Relaxed structures: Cmcm Zr3AlN(010) on P63/mmc Mg(0001)

4 cells of Zr3AlN(010) on 14 of Mg(0001), with [201] along [01-10]; the film is strained by +2.6% and −3.5% in the plane and +0.5% along its normal. The learned potential PET-MAD placed the film on the substrate, for up to three pairs of terminations. DFT then relaxed up to 6 Å on each side of the interface, with the rest of the substrate held and the rest of the film rigid, and the same atoms of each slab alone.

The interface (16 Al, 70 Mg, 16 N and 48 Zr atoms), relaxed in r2SCAN+rVV10:
150
Lattice="-9.4253 -5.4417 0 3.1418 -10.8834 0 0 0 38.4" pbc="T T F"
Mg -6.283 -12.697 7.657
Mg -3.142 -12.697 7.657
Mg -7.854 -9.976 7.657
Mg -4.713 -9.976 7.657
Mg -1.571 -9.976 7.657
Mg 1.571 -9.976 7.657
Mg -6.283 -7.255 7.657
Mg -3.142 -7.255 7.657
Mg 0 -7.255 7.657
Mg -7.854 -4.534 7.657
Mg -4.713 -4.534 7.657
Mg -1.571 -4.534 7.657
Mg -3.142 -1.814 7.657
Mg 0 -1.814 7.657
Mg -6.282 -14.512 10.273
Mg -4.711 -11.791 10.273
Mg -1.57 -11.791 10.273
Mg -6.282 -9.071 10.273
Mg -3.141 -9.07 10.273
Mg 0.001 -9.07 10.273
Mg -7.853 -6.35 10.273
Mg -4.711 -6.35 10.273
Mg -1.57 -6.35 10.273
Mg 1.572 -6.35 10.273
Mg -6.282 -3.629 10.273
Mg -3.141 -3.629 10.273
Mg 0.001 -3.629 10.273
Mg -1.57 -0.908 10.273
Mg -6.284 -12.697 12.87
Mg -3.142 -12.697 12.87
Mg -7.854 -9.976 12.87
Mg -4.713 -9.976 12.87
Mg -1.571 -9.976 12.87
Mg 1.571 -9.976 12.87
Mg -6.283 -7.256 12.87
Mg -3.142 -7.256 12.87
Mg 0 -7.256 12.87
Mg -7.854 -4.535 12.87
Mg -4.713 -4.535 12.87
Mg -1.571 -4.535 12.87
Mg -3.142 -1.814 12.87
Mg 0 -1.814 12.87
Mg -6.257 -14.484 15.291
Mg -3.193 -14.471 15.363
Mg -4.639 -11.722 15.419
Mg 0.002 -9.07 15.361
Mg -4.745 -6.393 15.425
Mg -7.914 -6.339 15.401
Mg -3.176 -3.622 15.439
Mg -1.549 -11.825 15.468
Mg -6.295 -9.147 15.512
Mg -3.12 -9.049 15.542
Mg 1.562 -6.378 15.485
Mg -1.574 -6.345 15.507
Mg 0.014 -3.636 15.522
Mg -1.618 -0.952 15.462
Mg 1.774 -9.875 17.732
Mg -6.049 -12.673 17.846
Mg -4.964 -4.544 17.8
Mg -4.756 -15.417 17.871
Mg -6.522 -7.287 17.912
Mg -1.321 -10.108 17.953
Mg -1.743 -4.433 18.007
Mg -3.03 -12.546 18.188
Mg 0.001 -7.476 18.185
Mg -3.158 -7.025 18.227
Mg -0.128 -1.904 18.169
Mg -7.937 -10.175 18.316
Mg -4.657 -9.781 18.322
Mg -3.153 -1.854 18.58
Zr -4.127 -13.981 20.592
Zr -7.287 -12.567 20.599
Zr 1.005 -10.227 20.568
Zr -2.127 -8.831 20.598
Zr -5.203 -7.496 20.624
Zr -8.334 -6.08 20.603
Zr -0.944 -5.78 20.616
Zr -4.047 -4.404 20.588
Zr -1.557 -12.075 21.297
Zr -1.503 -2.54 21.3
Zr -4.667 -10.73 21.366
Zr -7.805 -9.338 21.375
N -5.503 -12.776 21.94
N -0.739 -10.018 21.941
N -5.466 -3.248 21.941
N -0.721 -0.491 21.937
N -3.869 -8.672 21.996
N -6.979 -7.29 21.961
N 0.81 -5.949 21.992
N -2.314 -4.599 21.963
Zr -6.26 -14.794 22.65
Zr 0.034 -7.993 22.652
Zr -3.086 -6.632 22.666
Zr -6.221 -5.265 22.66
Zr -3.733 -13.029 23.394
Zr -6.883 -11.673 23.422
Zr 0.67 -11.122 23.39
Zr -2.457 -9.766 23.415
Zr -5.595 -8.394 23.435
Zr -8.746 -7.034 23.4
Zr -0.596 -4.857 23.425
Zr -3.726 -3.494 23.401
Al -1.53 -12.076 24.909
Al -4.665 -10.72 24.905
Al -7.813 -9.347 24.905
Al 1.608 -8.676 24.872
Al -1.525 -7.314 24.879
Al -4.666 -5.947 24.877
Al -7.814 -4.589 24.867
Al -1.525 -2.541 24.908
Zr -5.597 -13.129 26.303
Zr 2.541 -11.015 26.306
Zr -0.6 -9.655 26.306
Zr -3.742 -8.294 26.306
Zr -6.884 -6.934 26.306
Zr 0.687 -6.327 26.303
Zr -2.455 -4.966 26.303
Zr -5.597 -3.606 26.303
Zr -3.098 -11.392 27.174
Zr -6.24 -10.032 27.174
Zr 0.044 -3.23 27.174
Zr -3.098 -1.869 27.174
N -3.887 -13.418 27.771
N -7.029 -12.057 27.771
N 0.829 -10.728 27.776
N -2.313 -9.368 27.776
N -5.455 -8.007 27.776
N -8.596 -6.647 27.776
N -0.745 -5.255 27.771
N -3.887 -3.895 27.771
Zr 1.616 -8.671 28.298
Zr -1.526 -7.311 28.298
Zr -4.668 -5.951 28.298
Zr -7.81 -4.59 28.298
Zr -2.164 -13.687 29.209
Zr -5.305 -12.327 29.209
Zr -0.895 -10.455 29.212
Zr -4.037 -9.095 29.212
Zr -7.178 -7.735 29.212
Zr 0.978 -5.525 29.209
Zr -2.164 -4.164 29.209
Zr -0.895 -0.932 29.212
Al -6.238 -14.789 30.534
Al 0.046 -7.987 30.534
Al -3.096 -6.627 30.534
Al -6.238 -5.266 30.534
Al -3.103 -11.392 30.774
Al -6.244 -10.031 30.774
Al 0.039 -3.229 30.774
Al -3.103 -1.869 30.774

The strained slab of Cmcm Zr3AlN(010) alone (16 Al, 16 N and 48 Zr atoms), relaxed in r2SCAN+rVV10:
80
Lattice="-9.4253 -5.4417 0 3.1418 -10.8834 0 0 0 24" pbc="T T F"
Zr -4.104 -13.938 6.929
Zr -7.246 -12.578 6.929
Zr 1.035 -10.206 6.929
Zr -2.107 -8.846 6.929
Zr -5.249 -7.486 6.929
Zr -8.391 -6.125 6.929
Zr -0.962 -5.776 6.929
Zr -4.104 -4.415 6.929
Zr -1.535 -12.072 7.761
Zr -4.676 -10.712 7.761
Zr -7.818 -9.351 7.761
Zr -1.535 -2.549 7.761
N -5.484 -12.763 8.243
N -0.727 -10.021 8.244
N -3.869 -8.661 8.244
N -7.011 -7.3 8.244
N 0.8 -5.961 8.243
N -2.342 -4.601 8.243
N -5.484 -3.24 8.243
N -0.727 -0.498 8.244
Zr -6.248 -14.793 8.893
Zr 0.036 -7.991 8.893
Zr -3.106 -6.63 8.893
Zr -6.248 -5.27 8.893
Zr -3.756 -13.045 9.733
Zr -6.898 -11.685 9.733
Zr 0.687 -11.1 9.733
Zr -2.455 -9.739 9.733
Zr -5.597 -8.379 9.733
Zr -8.739 -7.019 9.733
Zr -0.614 -4.882 9.733
Zr -3.756 -3.522 9.733
Al -1.534 -12.072 11.185
Al -4.676 -10.712 11.185
Al -7.818 -9.351 11.185
Al 1.606 -8.672 11.153
Al -1.536 -7.312 11.153
Al -4.677 -5.951 11.152
Al -7.819 -4.591 11.152
Al -1.535 -2.549 11.185
Zr -5.604 -13.129 12.599
Zr 2.534 -11.016 12.602
Zr -0.608 -9.655 12.602
Zr -3.75 -8.295 12.602
Zr -6.891 -6.934 12.602
Zr 0.679 -6.327 12.599
Zr -2.462 -4.967 12.599
Zr -5.604 -3.606 12.599
Zr -3.105 -11.392 13.47
Zr -6.247 -10.032 13.47
Zr 0.037 -3.23 13.47
Zr -3.105 -1.869 13.47
N -3.895 -13.418 14.067
N -7.036 -12.057 14.067
N 0.822 -10.728 14.072
N -2.32 -9.368 14.072
N -5.462 -8.008 14.072
N -8.604 -6.647 14.072
N -0.753 -5.255 14.067
N -3.895 -3.895 14.067
Zr 1.608 -8.672 14.594
Zr -1.534 -7.311 14.594
Zr -4.676 -5.951 14.594
Zr -7.817 -4.59 14.594
Zr -2.171 -13.687 15.505
Zr -5.313 -12.327 15.505
Zr -0.902 -10.456 15.509
Zr -4.044 -9.095 15.509
Zr -7.186 -7.735 15.509
Zr 0.971 -5.525 15.505
Zr -2.171 -4.165 15.505
Zr -0.902 -0.933 15.509
Al -6.245 -14.789 16.83
Al 0.038 -7.987 16.83
Al -3.104 -6.627 16.83
Al -6.245 -5.266 16.83
Al -3.11 -11.392 17.07
Al -6.252 -10.032 17.07
Al 0.032 -3.23 17.07
Al -3.11 -1.869 17.07

The interface (16 Al, 70 Mg, 16 N and 48 Zr atoms), relaxed in r2SCAN+rVV10:
150
Lattice="-9.4253 -5.4417 0 3.1418 -10.8834 0 0 0 38.4" pbc="T T F"
Mg -6.283 -12.697 7.479
Mg -3.142 -12.697 7.479
Mg -7.854 -9.976 7.479
Mg -4.713 -9.976 7.479
Mg -1.571 -9.976 7.479
Mg 1.571 -9.976 7.479
Mg -6.283 -7.255 7.479
Mg -3.142 -7.255 7.479
Mg 0 -7.255 7.479
Mg -7.854 -4.534 7.479
Mg -4.713 -4.534 7.479
Mg -1.571 -4.534 7.479
Mg -3.142 -1.814 7.479
Mg 0 -1.814 7.479
Mg -6.282 -14.512 10.096
Mg -4.711 -11.791 10.096
Mg -1.57 -11.791 10.096
Mg -6.282 -9.071 10.096
Mg -3.141 -9.07 10.096
Mg 0.001 -9.07 10.096
Mg -7.853 -6.35 10.096
Mg -4.711 -6.35 10.096
Mg -1.57 -6.35 10.096
Mg 1.572 -6.35 10.096
Mg -6.282 -3.629 10.096
Mg -3.141 -3.629 10.096
Mg 0.001 -3.629 10.096
Mg -1.57 -0.908 10.096
Mg -6.284 -12.697 12.693
Mg -3.142 -12.697 12.693
Mg -7.854 -9.976 12.693
Mg -4.713 -9.976 12.693
Mg -1.571 -9.976 12.693
Mg 1.571 -9.976 12.693
Mg -6.283 -7.256 12.693
Mg -3.142 -7.256 12.693
Mg 0 -7.256 12.693
Mg -7.854 -4.535 12.693
Mg -4.713 -4.535 12.693
Mg -1.571 -4.535 12.693
Mg -3.142 -1.814 12.693
Mg 0 -1.814 12.693
Mg -6.454 -9.041 15.128
Mg -1.616 -6.369 15.108
Mg -1.518 -0.889 15.135
Mg -6.244 -14.386 15.154
Mg -3.198 -9.126 15.165
Mg -4.754 -6.43 15.243
Mg -6.153 -3.612 15.16
Mg -1.524 -11.793 15.324
Mg 1.509 -6.298 15.3
Mg -0.056 -3.675 15.296
Mg -7.813 -6.261 15.391
Mg -3.056 -3.583 15.415
Mg -4.737 -11.743 15.769
Mg -0.015 -9.032 16.106
Mg 2.925 -10.61 17.541
Mg -3.039 -7.34 17.521
Mg -4.188 -14.27 17.803
Mg -7.055 -13.019 17.847
Mg -2.469 -10.447 17.848
Mg -5.376 -9.139 17.778
Mg -4.496 -4.708 17.768
Mg 0.368 -11.862 17.86
Mg -8.624 -7.986 17.919
Mg -0.465 -6.085 17.882
Mg -1.843 -3.595 18.838
Mg -1.86 -13.066 19.046
Mg -4.765 -11.727 19.118
Mg -7.607 -10.432 19.051
Al -7.601 -5.774 19.178
Al 1.188 -9.566 19.286
Al -1.334 -8.431 19.287
Al -5.024 -6.879 19.293
Zr -5.737 -14.24 20.631
Zr -3.824 -9.247 20.64
Zr -2.583 -6.047 20.617
Zr -0.705 -1.098 20.588
Zr -0.785 -10.762 20.745
Zr 0.654 -7.261 20.748
Zr -6.997 -8.019 20.763
Zr -5.716 -4.58 20.756
Zr -0.118 -4.224 21.511
Zr -3.193 -2.907 21.584
Zr -3.263 -12.399 21.704
Zr -6.282 -11.087 21.71
N -4.022 -14.464 22.146
N 0.717 -11.753 22.108
N -8.735 -7.659 22.103
N -0.85 -6.266 22.107
N -3.98 -4.93 22.118
N -7.111 -13.112 22.161
N -2.447 -10.363 22.161
N -5.548 -9.02 22.155
Zr 1.488 -9.701 22.66
Zr -1.621 -8.327 22.659
Zr -4.786 -6.96 22.674
Zr -7.927 -5.636 22.676
Zr -2.281 -5.235 23.544
Zr -0.996 -1.911 23.538
Zr -5.44 -13.44 23.596
Zr -0.978 -11.437 23.614
Zr -4.119 -10.036 23.599
Zr -7.29 -8.719 23.607
Zr 0.839 -6.583 23.609
Zr -5.43 -3.88 23.613
Al -6.353 -15.818 24.967
Al -0.07 -9.016 24.967
Al -3.211 -7.655 24.967
Al -6.353 -6.295 24.967
Al -3.213 -12.416 25.058
Al -6.354 -11.056 25.058
Al -0.071 -4.254 25.058
Al -3.213 -2.893 25.058
Zr -4.138 -14.842 26.445
Zr 0.856 -11.352 26.446
Zr -2.286 -9.992 26.446
Zr -5.427 -8.631 26.446
Zr 2.146 -8.04 26.445
Zr -8.569 -7.271 26.446
Zr -0.996 -6.679 26.445
Zr -4.138 -5.319 26.445
Zr -1.64 -13.097 27.3
Zr -4.782 -11.736 27.3
Zr -7.923 -10.376 27.3
Zr -1.64 -3.574 27.3
N -5.569 -13.768 27.908
N -0.857 -11.065 27.906
N -3.999 -9.705 27.906
N -7.141 -8.344 27.906
N 0.715 -6.965 27.908
N -2.427 -5.605 27.908
N -5.569 -4.245 27.908
N -0.858 -1.542 27.906
Zr -6.354 -15.817 28.412
Zr -0.071 -9.014 28.412
Zr -3.213 -7.654 28.412
Zr -6.354 -6.294 28.412
Zr -3.838 -14 29.322
Zr -6.98 -12.64 29.322
Zr 0.557 -12.186 29.324
Zr -2.585 -10.826 29.324
Zr -5.726 -9.465 29.324
Zr -0.696 -5.837 29.322
Zr -3.838 -4.477 29.322
Zr 0.557 -2.663 29.324
Al -1.642 -13.092 30.939
Al -4.783 -11.731 30.939
Al -7.925 -10.371 30.939
Al -1.642 -3.569 30.939

The strained slab of Cmcm Zr3AlN(010) alone (16 Al, 16 N and 48 Zr atoms), relaxed in r2SCAN+rVV10:
80
Lattice="-9.4253 -5.4417 0 3.1418 -10.8834 0 0 0 25.6" pbc="T T F"
Al 1.512 -9.694 6.89
Al -1.63 -8.333 6.89
Al -4.772 -6.973 6.89
Al -7.914 -5.612 6.89
Zr -5.723 -14.24 8.494
Zr -0.678 -10.591 8.494
Zr -3.82 -9.23 8.494
Zr -6.962 -7.87 8.494
Zr 0.56 -7.438 8.494
Zr -2.582 -6.077 8.494
Zr -5.723 -4.717 8.494
Zr -0.679 -1.068 8.494
Zr -3.201 -12.415 9.407
Zr -6.343 -11.055 9.407
Zr -0.059 -4.253 9.407
Zr -3.201 -2.893 9.407
N -3.982 -14.456 9.891
N -7.124 -13.095 9.891
N 0.722 -11.736 9.89
N -2.42 -10.375 9.89
N -5.562 -9.015 9.89
N -8.704 -7.655 9.89
N -0.841 -6.293 9.891
N -3.982 -4.933 9.891
Zr 1.512 -9.695 10.492
Zr -1.63 -8.334 10.492
Zr -4.771 -6.974 10.492
Zr -7.913 -5.614 10.492
Zr -5.416 -13.384 11.384
Zr -0.986 -11.447 11.383
Zr -4.128 -10.087 11.383
Zr -7.27 -8.726 11.383
Zr 0.867 -6.582 11.384
Zr -2.274 -5.221 11.384
Zr -5.416 -3.861 11.384
Zr -0.986 -1.924 11.383
Al -6.342 -15.817 12.754
Al -3.202 -12.415 12.845
Al -6.343 -11.055 12.845
Al -0.059 -9.015 12.754
Al -3.2 -7.654 12.754
Al -6.342 -6.294 12.754
Al -0.06 -4.253 12.845
Al -3.202 -2.893 12.845
Zr -4.127 -14.841 14.232
Zr 0.867 -11.351 14.232
Zr -2.274 -9.991 14.232
Zr -5.416 -8.63 14.232
Zr 2.157 -8.039 14.232
Zr -8.558 -7.27 14.232
Zr -0.985 -6.678 14.232
Zr -4.127 -5.318 14.232
Zr -1.629 -13.096 15.087
Zr -4.77 -11.735 15.087
Zr -7.912 -10.375 15.087
Zr -1.629 -3.573 15.087
N -5.558 -13.767 15.694
N -0.846 -11.064 15.693
N -3.988 -9.704 15.693
N -7.13 -8.343 15.693
N 0.726 -6.964 15.694
N -2.416 -5.604 15.694
N -5.558 -4.244 15.694
N -0.846 -1.541 15.693
Zr -6.343 -15.816 16.198
Zr -0.06 -9.014 16.198
Zr -3.201 -7.653 16.198
Zr -6.343 -6.293 16.198
Zr -3.827 -13.999 17.109
Zr -6.969 -12.639 17.109
Zr 0.568 -12.185 17.11
Zr -2.574 -10.825 17.11
Zr -5.715 -9.464 17.11
Zr -0.685 -5.837 17.109
Zr -3.827 -4.476 17.109
Zr 0.568 -2.662 17.11
Al -1.631 -13.091 18.726
Al -4.772 -11.73 18.726
Al -7.914 -10.37 18.726
Al -1.631 -3.568 18.726

The interface (16 Al, 70 Mg, 16 N and 48 Zr atoms), relaxed in r2SCAN+rVV10:
150
Lattice="-9.4253 -5.4417 0 3.1418 -10.8834 0 0 0 35.84" pbc="T T F"
Mg -6.283 -12.697 6.708
Mg -3.142 -12.697 6.708
Mg -7.854 -9.976 6.708
Mg -4.713 -9.976 6.708
Mg -1.571 -9.976 6.708
Mg 1.571 -9.976 6.708
Mg -6.283 -7.255 6.708
Mg -3.142 -7.255 6.708
Mg 0 -7.255 6.708
Mg -7.854 -4.534 6.708
Mg -4.713 -4.534 6.708
Mg -1.571 -4.534 6.708
Mg -3.142 -1.814 6.708
Mg 0 -1.814 6.708
Mg -6.282 -14.512 9.324
Mg -4.711 -11.791 9.324
Mg -1.57 -11.791 9.324
Mg -6.282 -9.071 9.324
Mg -3.141 -9.07 9.324
Mg 0.001 -9.07 9.324
Mg -7.853 -6.35 9.324
Mg -4.711 -6.35 9.324
Mg -1.57 -6.35 9.324
Mg 1.572 -6.35 9.324
Mg -6.282 -3.629 9.324
Mg -3.141 -3.629 9.324
Mg 0.001 -3.629 9.324
Mg -1.57 -0.908 9.324
Mg -6.284 -12.697 11.921
Mg -3.142 -12.697 11.921
Mg -7.854 -9.976 11.921
Mg -4.713 -9.976 11.921
Mg -1.571 -9.976 11.921
Mg 1.571 -9.976 11.921
Mg -6.283 -7.256 11.921
Mg -3.142 -7.256 11.921
Mg 0 -7.256 11.921
Mg -7.854 -4.535 11.921
Mg -4.713 -4.535 11.921
Mg -1.571 -4.535 11.921
Mg -3.142 -1.814 11.921
Mg 0 -1.814 11.921
Mg -1.574 -6.338 14.207
Mg -1.59 -11.897 14.353
Mg 1.594 -11.698 14.353
Mg -4.805 -6.398 14.411
Mg 1.673 -6.297 14.422
Mg -6.284 -9.062 14.46
Mg 0.031 -9.145 14.468
Mg -3.148 -3.547 14.473
Mg -3.034 -8.999 14.568
Mg -0.098 -3.681 14.557
Mg -4.656 -11.795 14.674
Mg -7.904 -6.371 14.679
Mg -6.287 -14.447 15.051
Mg -6.274 -3.7 15.104
Mg -0.105 -7.103 16.538
Mg -3.031 -5.61 16.539
Mg -1.551 -10.663 16.942
Mg -4.641 -9.625 16.986
Mg -7.908 -8.552 16.979
Mg -1.549 -2.012 16.963
Mg -6.95 -11.493 17.7
Mg 1.16 -9.615 17.688
Mg -5.591 -6.68 17.699
Mg -4.26 -3.08 17.695
Mg -4.042 -12.796 17.823
Mg -8.489 -5.35 17.822
Mg -2.279 -7.926 18.233
Mg -0.847 -4.784 18.234
Al 0.004 -11.785 19.1
Al -3.138 -10.441 19.227
Al -6.279 -9.074 19.173
Al 0.049 -2.28 19.234
Al -6.304 -13.833 19.266
Al 0.333 -7.164 19.29
Al -3.453 -5.545 19.286
Al -6.225 -4.318 19.258
Zr -5.352 -11.445 20.649
Zr -2.203 -12.77 20.666
Zr 2.234 -10.827 20.658
Zr -0.885 -9.468 20.663
Zr -4.099 -8.099 20.709
Zr -7.179 -6.701 20.652
Zr 0.986 -4.617 20.715
Zr -2.226 -3.235 20.657
Zr -1.557 -6.354 21.449
Zr -4.696 -14.517 21.608
Zr 1.635 -7.742 21.69
Zr -4.745 -4.968 21.69
N -3.908 -12.466 22.11
N -7.031 -11.116 22.141
N 0.804 -9.778 22.117
N -2.336 -8.388 22.091
N -5.502 -7.037 22.141
N -8.628 -5.684 22.108
N -0.777 -4.322 22.092
N -3.913 -2.931 22.117
Zr 0.016 -11.796 22.685
Zr -3.123 -10.428 22.668
Zr -6.268 -9.076 22.694
Zr 0.014 -2.282 22.665
Zr -2.48 -13.505 23.591
Zr -5.594 -12.156 23.593
Zr 2.512 -10.088 23.588
Zr -0.65 -8.693 23.565
Zr -3.761 -7.34 23.575
Zr -6.941 -5.995 23.593
Zr 0.65 -5.371 23.578
Zr -2.462 -4.016 23.564
Al -4.698 -14.519 24.984
Al -1.554 -11.115 24.978
Al -4.695 -9.755 24.978
Al -7.837 -8.394 24.978
Al 1.586 -7.716 24.984
Al -1.556 -6.356 24.984
Al -4.698 -4.996 24.984
Al -1.554 -1.592 24.978
Zr -3.77 -12.075 26.459
Zr -6.912 -10.714 26.459
Zr 0.662 -10.156 26.459
Zr -2.48 -8.796 26.459
Zr -5.622 -7.435 26.459
Zr -8.764 -6.075 26.459
Zr -0.629 -3.912 26.459
Zr -3.77 -2.552 26.459
Zr -6.267 -13.835 27.196
Zr 0.017 -7.033 27.196
Zr -3.125 -5.673 27.196
Zr -6.267 -4.312 27.196
N -2.369 -13.192 27.932
N -5.511 -11.831 27.932
N 2.401 -10.399 27.929
N -0.74 -9.039 27.929
N -3.882 -7.679 27.929
N -7.024 -6.318 27.929
N 0.773 -5.029 27.932
N -2.369 -3.669 27.932
Zr -1.554 -11.114 28.472
Zr -4.696 -9.753 28.472
Zr -7.837 -8.393 28.472
Zr -1.554 -1.591 28.472
Zr -4.136 -13.034 29.259
Zr -7.278 -11.673 29.259
Zr 1.023 -9.195 29.26
Zr -2.119 -7.835 29.26
Zr -5.261 -6.474 29.26
Zr -8.402 -5.114 29.26
Zr -0.995 -4.871 29.259
Zr -4.136 -3.511 29.259

The strained slab of Cmcm Zr3AlN(010) alone (16 Al, 16 N and 48 Zr atoms), relaxed in r2SCAN+rVV10:
80
Lattice="-9.4253 -5.4417 0 3.1418 -10.8834 0 0 0 24" pbc="T T F"
Al 0.024 -11.795 6.96
Al -3.121 -10.434 6.977
Al -6.26 -9.075 6.96
Al 0.021 -2.271 6.977
Al -6.376 -13.818 7.247
Al 0.144 -7.049 7.247
Al -3.238 -5.655 7.246
Al -6.145 -4.328 7.247
Zr -2.179 -12.738 8.485
Zr -5.347 -11.393 8.47
Zr 2.225 -10.85 8.485
Zr -0.89 -9.475 8.466
Zr -4.059 -8.13 8.485
Zr -7.175 -6.754 8.467
Zr 0.964 -4.575 8.486
Zr -2.206 -3.231 8.47
Zr -4.69 -14.515 9.398
Zr -1.548 -6.352 9.395
Zr 1.595 -7.713 9.506
Zr -4.69 -4.992 9.505
N -3.907 -12.465 9.9
N -7.044 -11.093 9.923
N 0.806 -9.774 9.921
N -2.33 -8.403 9.898
N -5.477 -7.053 9.921
N -8.614 -5.682 9.899
N -0.766 -4.303 9.899
N -3.903 -2.931 9.922
Zr 0.023 -11.794 10.505
Zr -3.118 -10.434 10.495
Zr -6.26 -9.073 10.506
Zr 0.023 -2.271 10.495
Zr -2.471 -13.511 11.393
Zr -5.594 -12.158 11.39
Zr 2.517 -10.078 11.392
Zr -0.643 -8.709 11.387
Zr -3.766 -7.356 11.391
Zr -6.927 -5.989 11.388
Zr 0.671 -5.348 11.393
Zr -2.452 -3.996 11.39
Al -4.69 -14.516 12.798
Al -1.546 -11.113 12.792
Al -4.688 -9.752 12.792
Al -7.83 -8.392 12.792
Al 1.593 -7.714 12.798
Al -1.549 -6.354 12.798
Al -4.69 -4.993 12.798
Al -1.546 -1.59 12.792
Zr -3.763 -12.072 14.273
Zr -6.905 -10.712 14.273
Zr 0.669 -10.154 14.273
Zr -2.473 -8.793 14.273
Zr -5.614 -7.433 14.273
Zr -8.756 -6.072 14.273
Zr -0.621 -3.91 14.273
Zr -3.763 -2.55 14.273
Zr -6.26 -13.833 15.011
Zr 0.024 -7.031 15.011
Zr -3.118 -5.67 15.011
Zr -6.26 -4.31 15.011
N -2.362 -13.189 15.746
N -5.504 -11.829 15.746
N 2.409 -10.397 15.743
N -0.733 -9.037 15.743
N -3.875 -7.676 15.743
N -7.017 -6.316 15.743
N 0.78 -5.027 15.746
N -2.362 -3.666 15.746
Zr -1.546 -11.111 16.286
Zr -4.688 -9.751 16.286
Zr -7.83 -8.39 16.286
Zr -1.546 -1.588 16.286
Zr -4.129 -13.031 17.073
Zr -7.271 -11.671 17.073
Zr 1.03 -9.193 17.075
Zr -2.112 -7.833 17.075
Zr -5.253 -6.472 17.075
Zr -8.395 -5.112 17.075
Zr -0.987 -4.869 17.073
Zr -4.129 -3.509 17.073
